Relaxed surfaces of MoLi2O4 (Fd-3m)

Miller indices refer to the conventional cell with roughly a = 8.4 Å. A slab's termination, or an adsorbate's site, needn't be the most stable one. Unless it was free, the lattice is the bulk crystal's, which may come from another functional.

A (110) slab (16 Li, 8 Mo and 32 O atoms), relaxed in PBEsol:
56
Lattice="5.9387 0 0 0 8.3986 0 0 0 26.4574" pbc="T T F"
O 1.485 0.566 6.704
Li 4.454 2.012 7.107
O 4.454 0.188 7.57
O 0.024 2.81 7.832
O 2.945 2.81 7.832
Mo 1.485 1.772 7.953
Li 1.485 7.375 8.044
O 3.019 6.312 8.573
O 5.889 6.312 8.573
Mo 4.454 7.338 8.78
Li 0.003 4.363 9.028
Li 2.967 4.363 9.028
O 1.485 0.765 9.409
O 1.485 3.67 10.126
O 4.454 3.982 10.291
O 4.454 8.149 10.377
Li 4.454 1.818 10.463
Mo 1.485 2.682 11.593
O 0 1.719 11.73
O 2.969 1.719 11.73
Mo 4.454 4.947 11.812
O 3.046 5.988 11.815
O 5.862 5.988 11.815
Li 3.081 8.032 11.893
Li 5.827 8.032 11.893
O 1.485 3.792 12.979
Li 1.485 5.956 13.082
O 4.454 3.884 13.247
O 1.485 8.083 13.211
Li 4.454 1.756 13.376
O 4.454 7.992 13.478
Mo 1.485 0.747 14.645
O 0.077 1.789 14.643
O 2.893 1.789 14.643
Li 0.112 3.833 14.564
Li 2.857 3.833 14.564
O 0 5.918 14.727
O 2.97 5.918 14.727
Mo 4.454 6.881 14.864
Li 1.485 6.017 15.994
O 1.485 3.949 16.081
O 1.485 8.182 16.166
O 4.454 7.869 16.331
O 4.454 4.965 17.048
Li 2.972 0.164 17.429
Li 5.936 0.164 17.429
Mo 1.485 3.138 17.677
O 0.05 2.113 17.884
O 2.92 2.113 17.884
Li 4.454 3.176 18.414
Mo 4.454 5.972 18.505
O 2.993 7.009 18.625
O 5.915 7.009 18.625
O 1.485 4.387 18.888
Li 1.485 6.211 19.351
O 4.454 4.765 19.754

A (100) slab (12 Li, 6 Mo and 24 O atoms), relaxed in PBEsol:
42
Lattice="5.9387 0 0 0 5.9387 0 0 0 27.1779" pbc="T T F"
O 3.072 0.002 7.201
O 5.836 0.002 7.201
Li 1.485 0.787 7.482
Mo 4.454 0.007 8.254
O 1.485 1.462 9.337
O 4.454 1.509 9.255
O 4.454 4.455 9.283
Li 2.996 3.026 9.505
Li 5.912 3.026 9.505
O 1.485 4.51 9.5
Mo 1.485 0.048 10.444
Li 4.454 1.503 11.445
Li 4.454 4.524 11.438
O 0.028 0.059 11.461
O 2.941 0.059 11.461
O 0.033 2.999 11.524
O 2.937 2.999 11.524
Mo 1.485 3.012 12.547
Li 0 0.047 13.589
Li 2.969 0.047 13.589
O 1.485 1.566 13.569
O 4.454 1.566 13.609
O 1.485 4.463 13.564
O 4.454 4.463 13.614
Mo 4.454 3.012 14.631
O 2.998 0.059 15.717
O 5.91 0.059 15.717
Li 1.485 1.503 15.733
O 3.002 2.999 15.654
O 5.906 2.999 15.654
Li 1.485 4.524 15.74
Mo 4.454 0.048 16.734
Li 0.027 3.026 17.673
Li 2.942 3.026 17.673
O 4.454 4.51 17.677
O 4.454 1.462 17.841
O 1.485 1.509 17.923
O 1.485 4.455 17.895
Mo 1.485 0.007 18.924
Li 4.454 0.787 19.696
O 0.103 0.002 19.977
O 2.867 0.002 19.977

A (310) slab (32 Li, 16 Mo and 64 O atoms), relaxed in PBEsol:
112
Lattice="8.3986 0 0 0 13.2794 0 0 0 26.4669" pbc="T T F"
O 0.183 8.921 7.178
O 4.105 2.131 7.275
O 2.241 4.103 7.954
O 2.127 10.813 7.983
Li 3.972 10.84 8.145
Mo 3.135 2.722 8.543
O 8.129 6.118 8.543
Mo 1.126 9.418 8.5
O 4.427 12.613 8.475
Li 1.586 5.775 8.558
Li 2.462 12.778 8.637
O 2.185 8.041 9.044
O 2.01 1.354 9.093
O 6.513 1.263 9.212
O 6.077 7.971 9.284
Li 0.081 1.615 9.43
Li 4.131 8.148 9.536
O 0.011 9.973 9.818
Mo 5.439 13.267 9.777
O 4.229 3.305 9.877
Li 6.246 3.287 9.949
Mo 7.161 6.683 9.858
O 4.221 10.074 9.921
Li 6.401 9.847 10.01
O 8.369 3.424 10.061
O 6.423 11.93 10.431
O 6.179 5.322 10.485
O 2.054 5.342 10.575
O 2.148 11.994 10.59
Li 4.146 5.143 10.721
Li 0.043 11.845 10.712
O 4.354 0.604 11.044
Li 2.117 0.75 11.117
Li 1.994 7.306 11.079
O 8.277 7.297 11.132
Mo 3.177 10.7 11.233
O 8.398 0.662 11.25
Mo 1.043 4.054 11.292
O 4.178 7.331 11.311
Li 4.222 2.595 11.805
Li 0 9.249 11.806
O 2.157 9.386 11.83
O 6.329 2.615 11.914
O 2.071 2.722 11.869
O 6.255 9.275 11.943
Mo 7.354 1.312 12.537
Li 6.309 4.644 12.562
O 0.03 4.692 12.609
O 4.169 4.662 12.638
Mo 5.231 7.975 12.586
O 0.018 11.269 12.588
O 4.192 11.305 12.55
Li 6.315 11.3 12.568
O 6.336 0.015 13.189
Li 0 6.648 13.191
O 6.254 6.683 13.228
O 2.055 13.236 13.239
O 2.137 6.625 13.278
Li 4.199 13.271 13.276
O 8.368 1.977 13.829
O 4.229 1.947 13.858
Li 2.11 1.996 13.905
Mo 3.155 5.328 13.93
Li 2.115 8.619 13.899
O 8.391 8.614 13.917
O 4.218 8.65 13.879
Mo 1.031 11.944 13.88
O 2.055 10.644 14.524
O 6.27 3.918 14.597
O 2.13 4.025 14.553
O 6.357 10.533 14.637
Li 0.023 4.045 14.662
Li 4.2 10.67 14.661
Mo 5.243 2.585 15.175
O 4.198 5.978 15.217
Mo 7.376 9.219 15.234
O 8.377 12.588 15.156
Li 6.316 5.89 15.35
O 4.078 12.622 15.335
O 0.155 6.036 15.423
Li 6.193 12.613 15.388
Li 8.346 1.497 15.746
Li 4.243 8.074 15.755
O 6.254 1.298 15.892
O 6.347 7.925 15.877
O 1.98 1.318 15.982
O 2.224 7.989 16.036
O 4.17 3.216 16.406
Li 2.047 3.353 16.518
O 0.021 9.845 16.545
Li 2.202 10.072 16.457
O 0.03 3.335 16.589
O 4.211 9.946 16.649
Mo 2.962 13.236 16.609
Mo 1.239 6.652 16.69
Li 8.331 11.771 16.931
Li 4.28 5.025 17.037
O 1.877 11.948 17.183
O 2.313 5.377 17.255
O 6.21 5.286 17.374
O 6.384 11.878 17.423
Li 6.662 7.141 17.83
O 3.929 0.522 17.924
Li 5.785 0.865 17.909
Mo 7.334 3.917 17.924
O 0.228 7.306 17.992
Mo 5.325 10.501 17.967
Li 8.171 9.079 18.321
O 6.44 2.537 18.513
O 6.326 9.106 18.484
O 8.305 4.509 19.191
O 4.382 10.998 19.289

A (210) slab (24 Li, 12 Mo and 48 O atoms), relaxed in PBEsol with the first 36 atoms held:
84
Lattice="8.3986 0 0 -4.1993 9.3899 0 0 0 27.6574" pbc="T T F"
Mo 1.05 4.225 11.481
O 2.074 2.851 11.939
O -0.026 7.501 11.916
Li 4.199 2.817 11.951
O 6.324 2.783 11.962
Li 2.1 7.512 11.951
O 4.225 7.523 11.985
Mo 7.349 1.408 12.42
Li 4.199 0 12.89
O 6.324 0.034 12.878
Li -2.1 4.695 12.89
O 0.026 4.684 12.855
O 4.174 4.706 12.924
O -2.125 9.356 12.901
Mo -3.149 7.981 13.359
O -0.026 1.867 13.794
Li 2.1 1.878 13.829
O 2.125 6.539 13.84
O -2.125 6.607 13.817
Li 0 6.573 13.829
O 4.225 1.889 13.863
Mo 3.149 5.164 14.298
O 4.225 8.44 14.733
O 6.273 3.722 14.779
Li 0 3.756 14.768
O 2.125 3.79 14.756
O -0.026 8.462 14.802
Li 2.1 8.451 14.768
Mo 5.249 2.347 15.237
Li 0 0.939 15.707
O 2.125 0.905 15.718
O 6.273 0.973 15.695
Li -2.1 5.634 15.707
O 0.026 5.645 15.741
O 4.174 5.623 15.672
Mo -1.05 8.92 16.176
O 4.27 3.317 7.191
O 4.609 0.102 8.059
O 2.225 5.025 8.208
Mo 3.26 3.594 8.53
Li 0.376 4.871 8.461
O 2.174 2.183 8.794
O 6.738 1.855 8.943
Li 3.008 0.536 9.216
O -0.031 6.563 9.187
Li 1.935 6.624 9.229
Mo 5.723 0.449 9.336
Li 0.289 2.016 9.406
O 2.513 8.36 9.73
O 4.317 3.882 9.975
O -2.095 8.379 9.958
Li 6.288 3.52 10.088
O 0.034 3.822 10.058
Li 4.38 8.585 10.386
Mo -1.066 7.053 10.529
O 4.613 0.855 10.663
O -0.057 0.974 11.035
O 2.095 5.598 11.05
O -2.11 5.691 10.959
Li 4.211 5.511 11.154
Li 4.223 7.703 16.547
O 4.188 2.789 16.592
O -2.088 7.546 16.636
Li 2.028 2.724 16.743
O 2.16 7.416 16.708
O -0.2 2.931 16.83
Mo 1.128 6.026 17.112
Li 4.155 4.59 17.301
O 0.018 9.349 17.498
O 8.294 0.004 17.596
Li 6.31 0.147 17.578
O 2.168 4.647 17.677
O 6.071 4.808 17.787
Mo -1.311 3.359 18.171
Li 4.076 1.641 18.357
O 0.142 6.481 18.449
O 6.024 1.994 18.537
Li -1.743 6.74 18.493
O 2.119 1.786 18.655
Mo 0.975 0.369 19.016
Li 1.519 3.517 19.199
O -2.353 8.295 19.401
O -0.305 3.719 19.539
O 0.002 0.774 20.351
